Relaxed structures from a DFT study of interstitial C at the 90° Shockley partial in Si (Fd-3m)

They can include metastable forms and reference structures, such as a clean host or a free molecule. Learned potentials proposed many of the starting structures, and made any amorphous part.

The defect in the dipole's cell (CSi576, charge -1, net moment 1 μB), relaxed in r2SCAN:
577
Lattice="18.8602 -18.9094 0.0129 21.0645 18.9094 -0.0214 0 0 15.3992" pbc="T T T"
Si 19.633 -16.148 0.017
Si 21.821 -15.343 0.019
Si 15.045 -13.019 0.01
Si 21.735 -12.986 0.013
Si 17.271 -12.215 0.013
Si 23.92 -12.155 0.012
Si 10.542 -9.87 0.017
Si 17.256 -9.848 0.012
Si 23.904 -9.812 0.008
Si 19.485 -9.056 0.011
Si 19.528 -6.694 0.011
Si 26.145 -6.688 0.001
Si 8.26 -5.879 0.011
Si 15.073 -5.902 0.006
Si 21.759 -5.898 0.008
Si 28.358 -5.929 0.019
Si 28.43 -3.587 0.041
Si 15.176 -3.535 0.006
Si 21.878 -3.54 0.008
Si 3.681 -2.751 0.018
Si 17.452 -2.763 0.007
Si 24.115 -2.74 0
Si 17.748 -0.413 0.015
Si 1.098 0.402 0.038
Si 19.987 0.394 0.003
Si 20.256 2.745 0.012
Si 26.953 2.742 0.025
Si 33.949 2.669 -0.006
Si 7.334 2.794 0.001
Si 13.741 2.89 0.017
Si 22.501 3.547 0.017
Si 36.173 3.522 -0.01
Si 15.952 3.596 0.007
Si 16.015 5.93 0.004
Si 22.612 5.906 0.01
Si 31.586 6.635 0.001
Si 18.225 6.702 0.003
Si 24.852 6.691 0.018
Si 18.251 9.047 0
Si 24.887 9.056 0.007
Si 13.85 9.824 0.005
Si 20.456 9.846 -0.003
Si 27.122 9.843 0.015
Si 13.832 12.158 0.019
Si 20.425 12.201 -0.009
Si 27.101 12.216 0
Si 16.036 12.91 -0.01
Si 22.632 12.997 -0.007
Si 22.539 15.355 -0.012
Si 30.631 -2.831 0.096
Si 3.356 -0.392 0.086
Si 7.625 0.431 0.073
Si 29.233 3.525 0.094
Si 29.318 5.891 0.053
Si 13.35 0.608 0.266
Si 31.03 -0.575 0.684
Si 11.135 0.615 1.258
Si 33.275 -0.593 1.657
Si 11.725 -3.426 1.807
Si 10.574 2.867 1.76
Si 16.292 -16.157 1.926
Si 18.498 -15.352 1.936
Si 18.408 -12.995 1.935
Si 25.02 -12.956 1.922
Si 13.88 -12.267 1.936
Si 20.618 -12.201 1.935
Si 13.887 -9.871 1.929
Si 20.595 -9.844 1.933
Si 27.188 -9.816 1.904
Si 16.128 -9.069 1.939
Si 29.407 -9.097 1.92
Si 9.427 -9.038 1.945
Si 22.804 -9.041 1.934
Si 29.41 -6.778 1.927
Si 16.171 -6.692 1.942
Si 22.841 -6.69 1.933
Si 9.437 -6.634 1.931
Si 18.42 -5.911 1.938
Si 25.056 -5.904 1.924
Si 11.69 -5.825 1.87
Si 25.15 -3.552 1.932
Si 4.834 -3.525 1.947
Si 18.531 -3.548 1.942
Si 33.744 -2.884 1.894
Si 20.784 -2.753 1.933
Si 14.064 -2.705 1.911
Si 21.031 -0.399 1.939
Si 27.544 -0.41 1.939
Si 23.285 0.403 1.915
Si 37.67 0.39 1.874
Si 16.967 2.743 1.935
Si 4.068 2.764 1.934
Si 23.59 2.753 1.947
Si 32.698 3.37 1.927
Si 19.19 3.54 1.939
Si 6.22 3.611 1.905
Si 12.709 3.727 1.921
Si 32.701 5.789 1.921
Si 19.296 5.894 1.93
Si 25.966 5.897 1.946
Si 12.732 6.034 1.925
Si 14.949 6.73 1.926
Si 21.517 6.698 1.934
Si 8.338 6.771 1.86
Si 14.955 9.058 1.925
Si 21.555 9.058 1.926
Si 17.158 9.83 1.928
Si 23.777 9.855 1.929
Si 17.128 12.168 1.924
Si 23.755 12.218 1.923
Si 19.312 12.986 1.914
Si 25.978 13.019 1.926
Si 19.216 15.338 1.903
Si 21.398 16.146 1.908
Si 21.055 18.502 1.905
Si 31.603 -6.016 1.985
Si 31.581 -3.691 2.028
Si 27.364 -2.776 1.951
Si 7.06 -2.701 1.957
Si 14.534 -0.377 2.011
Si 4.475 0.418 2.008
Si 16.754 0.391 1.964
Si 30.333 2.659 2.025
Si 25.868 3.525 1.963
Si 28.221 6.678 1.984
Si 28.252 9.063 1.951
Si 6.789 -0.335 2.11
Si 29.731 0.352 2.339
Si 11.239 -0.342 3.467
Si 34.26 0.331 3.667
Si 9.463 3.685 3.695
Si 26.087 -9.069 3.837
Si 12.775 -9.035 3.848
Si 26.095 -6.741 3.849
Si 12.796 -6.635 3.826
Si 28.31 -6.039 3.845
Si 34.812 -3.605 3.85
Si 10.666 -2.649 3.756
Si 36.563 -0.419 3.767
Si 1.061 0.4 3.843
Si 33.966 2.695 3.823
Si 13.682 2.778 3.828
Si 36.191 3.522 3.83
Si 15.996 5.886 3.845
Si 9.446 6.009 3.762
Si 11.641 6.768 3.848
Si 18.242 9.024 3.846
Si 20.445 9.838 3.849
Si 20.416 12.195 3.84
Si 27.143 12.273 3.85
Si 16.022 12.957 3.843
Si 22.62 12.992 3.843
Si 22.52 15.35 3.835
Si 18.107 16.144 3.822
Si 19.624 -16.149 3.864
Si 21.814 -15.345 3.867
Si 15.052 -13.019 3.856
Si 21.723 -12.994 3.861
Si 17.276 -12.22 3.86
Si 23.917 -12.195 3.856
Si 10.544 -9.872 3.865
Si 17.259 -9.854 3.859
Si 23.887 -9.851 3.855
Si 19.485 -9.064 3.859
Si 19.525 -6.703 3.859
Si 15.059 -5.875 3.866
Si 21.75 -5.906 3.858
Si 8.325 -5.798 3.865
Si 28.329 -3.73 3.855
Si 21.856 -3.55 3.859
Si 15.136 -3.498 3.872
Si 8.315 -3.384 3.854
Si 3.654 -2.757 3.861
Si 24.081 -2.757 3.856
Si 17.432 -2.749 3.872
Si 3.308 -0.4 3.868
Si 17.72 -0.399 3.933
Si 24.281 -0.4 3.864
Si 13.438 0.421 3.906
Si 19.984 0.393 3.895
Si 26.494 0.374 3.85
Si 20.26 2.744 3.867
Si 26.965 2.708 3.9
Si 7.29 2.895 3.857
Si 15.902 3.537 3.854
Si 22.503 3.549 3.868
Si 29.339 5.84 3.917
Si 22.618 5.912 3.859
Si 31.599 6.633 3.858
Si 18.209 6.675 3.854
Si 24.859 6.705 3.863
Si 11.64 9.087 3.851
Si 24.903 9.078 3.854
Si 13.861 9.803 3.856
Si 27.14 9.889 3.863
Si 13.849 12.126 3.871
Si 30.468 -2.876 3.965
Si 29.299 3.441 3.979
Si 7.707 0.606 4.121
Si 29.868 -0.634 4.484
Si 9.908 0.608 5.124
Si 27.698 -0.614 5.581
Si 10.441 2.852 5.628
Si 11.717 -3.435 5.742
Si 33.437 -0.427 5.708
Si 37.64 0.383 5.725
Si 8.35 6.748 5.712
Si 16.276 -16.164 5.786
Si 18.487 -15.364 5.79
Si 18.4 -13.004 5.79
Si 25.015 -12.943 5.795
Si 13.933 -12.213 5.785
Si 20.61 -12.212 5.789
Si 20.583 -9.856 5.787
Si 13.913 -9.836 5.772
Si 27.192 -9.829 5.757
Si 16.149 -9.052 5.784
Si 22.792 -9.062 5.781
Si 29.4 -9.07 5.785
Si 9.429 -9.044 5.792
Si 16.186 -6.685 5.782
Si 22.82 -6.715 5.785
Si 29.4 -6.749 5.79
Si 9.437 -6.643 5.787
Si 31.611 -6.022 5.8
Si 18.432 -5.909 5.786
Si 25.03 -5.944 5.777
Si 11.686 -5.832 5.766
Si 31.585 -3.699 5.827
Si 18.543 -3.55 5.787
Si 25.093 -3.607 5.785
Si 4.819 -3.538 5.777
Si 27.301 -2.902 5.769
Si 20.793 -2.753 5.79
Si 33.705 -2.797 5.76
Si 7.031 -2.704 5.769
Si 14.028 -2.699 5.823
Si 21.063 -0.402 5.811
Si 4.314 0.411 5.811
Si 23.294 0.408 5.808
Si 16.95 2.741 5.789
Si 4.067 2.775 5.78
Si 23.59 2.758 5.796
Si 19.183 3.529 5.789
Si 25.861 3.538 5.802
Si 32.847 3.499 5.788
Si 6.225 3.631 5.799
Si 12.654 3.58 5.755
Si 12.699 5.925 5.76
Si 19.293 5.886 5.779
Si 25.963 5.906 5.79
Si 32.776 5.875 5.778
Si 14.92 6.667 5.767
Si 21.515 6.69 5.782
Si 28.216 6.688 5.808
Si 14.95 8.997 5.763
Si 21.553 9.05 5.773
Si 28.251 9.069 5.786
Si 17.147 9.809 5.763
Si 23.774 9.846 5.777
Si 17.126 12.154 5.752
Si 23.75 12.209 5.766
Si 19.308 12.988 5.76
Si 25.968 13.01 5.77
Si 19.218 15.347 5.751
Si 21.403 16.151 5.759
Si 21.067 18.509 5.752
Si 6.524 -0.37 5.875
Si 16.599 0.399 5.862
Si 30.616 2.69 5.87
Si 14.273 -0.338 5.955
Si 31.242 0.377 6.016
Si 9.81 -0.372 7.31
Si 10.412 -2.68 7.597
Si 26.775 0.342 7.601
Si 9.457 3.675 7.587
Si 9.435 5.997 7.64
Si 19.627 -16.149 7.717
Si 21.816 -15.347 7.718
Si 15.056 -13.011 7.718
Si 21.729 -12.991 7.714
Si 17.28 -12.211 7.719
Si 23.915 -12.162 7.712
Si 10.549 -9.865 7.719
Si 17.26 -9.844 7.715
Si 23.895 -9.821 7.709
Si 12.786 -9.054 7.7
Si 19.487 -9.055 7.714
Si 26.102 -9.042 7.685
Si 12.82 -6.668 7.678
Si 19.528 -6.693 7.716
Si 26.128 -6.703 7.701
Si 8.261 -5.878 7.71
Si 15.078 -5.898 7.71
Si 21.757 -5.9 7.715
Si 28.341 -5.95 7.716
Si 28.387 -3.611 7.716
Si 34.824 -3.637 7.655
Si 8.188 -3.505 7.698
Si 15.18 -3.532 7.711
Si 21.869 -3.54 7.719
Si 17.458 -2.759 7.716
Si 3.681 -2.749 7.715
Si 24.104 -2.745 7.713
Si 17.76 -0.411 7.732
Si 24.461 -0.4 7.669
Si 36.649 -0.421 7.693
Si 34.396 0.325 7.713
Si 1.09 0.4 7.714
Si 20.007 0.391 7.732
Si 20.259 2.742 7.717
Si 27.018 2.707 7.683
Si 33.987 2.683 7.727
Si 7.33 2.792 7.7
Si 13.738 2.889 7.718
Si 22.504 3.543 7.721
Si 29.323 3.462 7.73
Si 36.2 3.528 7.706
Si 15.948 3.596 7.71
Si 16.013 5.93 7.704
Si 22.613 5.903 7.711
Si 29.351 5.853 7.71
Si 31.607 6.642 7.704
Si 11.639 6.739 7.68
Si 18.224 6.699 7.699
Si 24.853 6.688 7.715
Si 18.251 9.043 7.69
Si 11.64 9.062 7.685
Si 24.888 9.055 7.705
Si 13.866 9.767 7.682
Si 20.454 9.848 7.694
Si 27.121 9.848 7.711
Si 13.861 12.081 7.677
Si 20.425 12.203 7.684
Si 27.1 12.22 7.698
Si 16.03 12.931 7.667
Si 22.631 13 7.69
Si 22.54 15.358 7.683
Si 18.113 16.131 7.675
Si 30.602 -2.906 7.78
Si 3.352 -0.391 7.771
Si 7.623 0.43 7.768
Si 13.346 0.607 7.967
Si 31.071 -0.629 8.104
Si 11.131 0.615 8.957
Si 11.724 -3.425 9.508
Si 10.571 2.866 9.46
Si 16.305 -16.156 9.647
Si 18.506 -15.348 9.646
Si 18.414 -12.991 9.642
Si 25.017 -12.958 9.624
Si 13.889 -12.261 9.643
Si 20.622 -12.196 9.639
Si 13.892 -9.867 9.633
Si 20.6 -9.839 9.637
Si 27.182 -9.822 9.607
Si 16.133 -9.065 9.643
Si 29.395 -9.098 9.626
Si 9.429 -9.039 9.644
Si 22.81 -9.035 9.637
Si 29.399 -6.779 9.633
Si 16.176 -6.688 9.646
Si 22.851 -6.683 9.638
Si 9.436 -6.634 9.631
Si 31.63 -6.154 9.627
Si 18.426 -5.907 9.644
Si 25.068 -5.894 9.63
Si 11.69 -5.825 9.571
Si 31.644 -3.874 9.622
Si 4.833 -3.526 9.645
Si 25.17 -3.54 9.638
Si 33.756 -2.94 9.598
Si 27.389 -2.768 9.645
Si 14.063 -2.705 9.612
Si 20.8 -2.749 9.649
Si 33.158 -0.676 9.555
Si 27.642 -0.416 9.644
Si 23.399 0.389 9.635
Si 37.739 0.399 9.586
Si 16.964 2.749 9.639
Si 23.621 2.745 9.633
Si 4.066 2.764 9.634
Si 32.728 3.378 9.643
Si 19.189 3.542 9.639
Si 25.901 3.502 9.627
Si 6.217 3.609 9.605
Si 12.706 3.727 9.621
Si 32.714 5.795 9.632
Si 19.294 5.897 9.629
Si 25.98 5.879 9.628
Si 12.731 6.034 9.627
Si 14.948 6.729 9.63
Si 21.516 6.699 9.631
Si 28.235 6.659 9.645
Si 8.334 6.766 9.562
Si 14.957 9.054 9.63
Si 21.553 9.058 9.623
Si 28.258 9.051 9.63
Si 17.16 9.825 9.611
Si 23.776 9.854 9.626
Si 17.131 12.161 9.597
Si 23.754 12.218 9.62
Si 19.316 12.98 9.609
Si 25.977 13.019 9.624
Si 19.226 15.33 9.596
Si 21.405 16.144 9.604
Si 21.1 18.504 9.605
Si 18.541 -3.543 9.652
Si 7.058 -2.701 9.655
Si 14.53 -0.376 9.713
Si 21.102 -0.4 9.653
Si 4.473 0.418 9.699
Si 16.749 0.395 9.669
Si 30.374 2.687 9.701
Si 6.787 -0.335 9.805
Si 29.834 0.381 9.758
Si 31.242 -0.706 11.233
Si 11.233 -0.342 11.166
Si 34.428 0.293 11.403
Si 9.462 3.684 11.395
Si 12.772 -9.037 11.549
Si 26.107 -9.036 11.54
Si 12.795 -6.635 11.527
Si 34.855 -3.671 11.529
Si 30.653 -2.957 11.495
Si 10.662 -2.649 11.455
Si 36.683 -0.424 11.484
Si 1.094 0.405 11.546
Si 13.681 2.779 11.528
Si 36.169 3.507 11.543
Si 9.446 6.009 11.463
Si 24.867 6.695 11.549
Si 11.64 6.771 11.549
Si 18.239 9.03 11.542
Si 24.905 9.07 11.546
Si 20.445 9.836 11.548
Si 20.415 12.191 11.539
Si 27.144 12.263 11.544
Si 16.044 12.912 11.528
Si 22.62 12.989 11.542
Si 22.521 15.346 11.535
Si 18.132 16.128 11.518
Si 19.637 -16.144 11.569
Si 21.824 -15.336 11.571
Si 15.048 -13.032 11.564
Si 21.734 -12.983 11.564
Si 17.274 -12.221 11.565
Si 23.927 -12.178 11.558
Si 10.543 -9.872 11.566
Si 17.261 -9.854 11.562
Si 23.906 -9.829 11.558
Si 19.49 -9.058 11.562
Si 19.538 -6.697 11.563
Si 26.141 -6.696 11.552
Si 15.058 -5.875 11.567
Si 21.768 -5.892 11.564
Si 28.353 -5.946 11.557
Si 8.323 -5.8 11.564
Si 28.429 -3.609 11.554
Si 15.135 -3.497 11.573
Si 21.894 -3.536 11.569
Si 8.312 -3.385 11.554
Si 3.655 -2.76 11.562
Si 17.431 -2.747 11.572
Si 24.133 -2.735 11.573
Si 3.328 -0.4 11.57
Si 17.729 -0.398 11.627
Si 24.445 -0.388 11.601
Si 13.43 0.422 11.604
Si 20.001 0.394 11.583
Si 26.727 0.379 11.643
Si 33.951 2.635 11.551
Si 20.27 2.746 11.56
Si 26.978 2.733 11.588
Si 7.288 2.895 11.557
Si 15.899 3.546 11.558
Si 22.518 3.544 11.554
Si 29.272 3.479 11.643
Si 15.991 5.897 11.555
Si 22.623 5.908 11.551
Si 29.335 5.859 11.592
Si 31.594 6.633 11.558
Si 18.206 6.681 11.552
Si 11.64 9.091 11.552
Si 13.862 9.807 11.566
Si 27.144 9.873 11.552
Si 13.853 12.127 11.581
Si 7.701 0.606 11.822
Si 9.904 0.607 12.825
C 31.679 -0.183 12.89
Si 33.401 -0.553 13.31
Si 10.44 2.851 13.328
Si 11.714 -3.436 13.44
Si 33.809 -2.876 13.45
Si 37.725 0.39 13.429
Si 8.355 6.757 13.412
Si 16.285 -16.164 13.485
Si 18.493 -15.357 13.492
Si 18.409 -12.996 13.49
Si 25.022 -12.937 13.495
Si 13.89 -12.253 13.482
Si 20.62 -12.198 13.489
Si 13.894 -9.864 13.471
Si 20.601 -9.838 13.487
Si 27.201 -9.817 13.456
Si 16.134 -9.068 13.482
Si 9.425 -9.045 13.491
Si 22.813 -9.032 13.481
Si 29.406 -9.049 13.482
Si 16.179 -6.696 13.48
Si 22.862 -6.677 13.485
Si 29.419 -6.722 13.489
Si 9.434 -6.644 13.486
Si 31.618 -5.964 13.507
Si 18.428 -5.914 13.483
Si 25.083 -5.879 13.478
Si 11.683 -5.833 13.465
Si 18.544 -3.554 13.482
Si 31.631 -3.632 13.511
Si 4.818 -3.544 13.478
Si 25.217 -3.524 13.488
Si 20.797 -2.752 13.484
Si 7.029 -2.705 13.47
Si 14.023 -2.699 13.52
Si 27.457 -2.745 13.497
Si 21.076 -0.401 13.494
Si 27.957 -0.42 13.54
Si 4.316 0.413 13.521
Si 16.593 0.401 13.55
Si 23.315 0.408 13.485
Si 16.953 2.743 13.485
Si 4.073 2.777 13.482
Si 23.591 2.76 13.491
Si 32.724 3.393 13.482
Si 19.186 3.534 13.481
Si 25.857 3.547 13.496
Si 6.23 3.636 13.5
Si 12.654 3.58 13.454
Si 32.724 5.801 13.476
Si 12.7 5.925 13.459
Si 19.294 5.893 13.477
Si 25.959 5.911 13.488
Si 14.915 6.685 13.479
Si 21.519 6.689 13.477
Si 28.214 6.684 13.506
Si 14.94 9.023 13.486
Si 21.554 9.049 13.472
Si 28.249 9.064 13.485
Si 17.149 9.804 13.47
Si 23.777 9.841 13.473
Si 17.128 12.143 13.461
Si 23.75 12.205 13.465
Si 19.311 12.979 13.464
Si 25.97 13.002 13.468
Si 19.222 15.334 13.454
Si 21.407 16.146 13.463
Si 21.12 18.511 13.463
Si 6.525 -0.37 13.582
Si 14.269 -0.338 13.649
Si 30.393 2.716 13.61
Si 30.351 0.38 13.96
Si 9.811 -0.372 15.012
Si 34.394 0.329 15.248
Si 10.412 -2.68 15.297
Si 36.645 -0.426 15.328
Si 26.665 0.387 15.346
Si 9.459 3.678 15.287
Si 9.438 6.001 15.339
Si 12.778 -9.06 15.397
Si 26.111 -9.028 15.382
Si 12.816 -6.673 15.375
Si 34.837 -3.676 15.382
Si 8.187 -3.506 15.398
Si 24.395 -0.388 15.393
Si 11.643 6.743 15.377
Si 11.643 9.066 15.379
Si 18.112 16.126 15.376
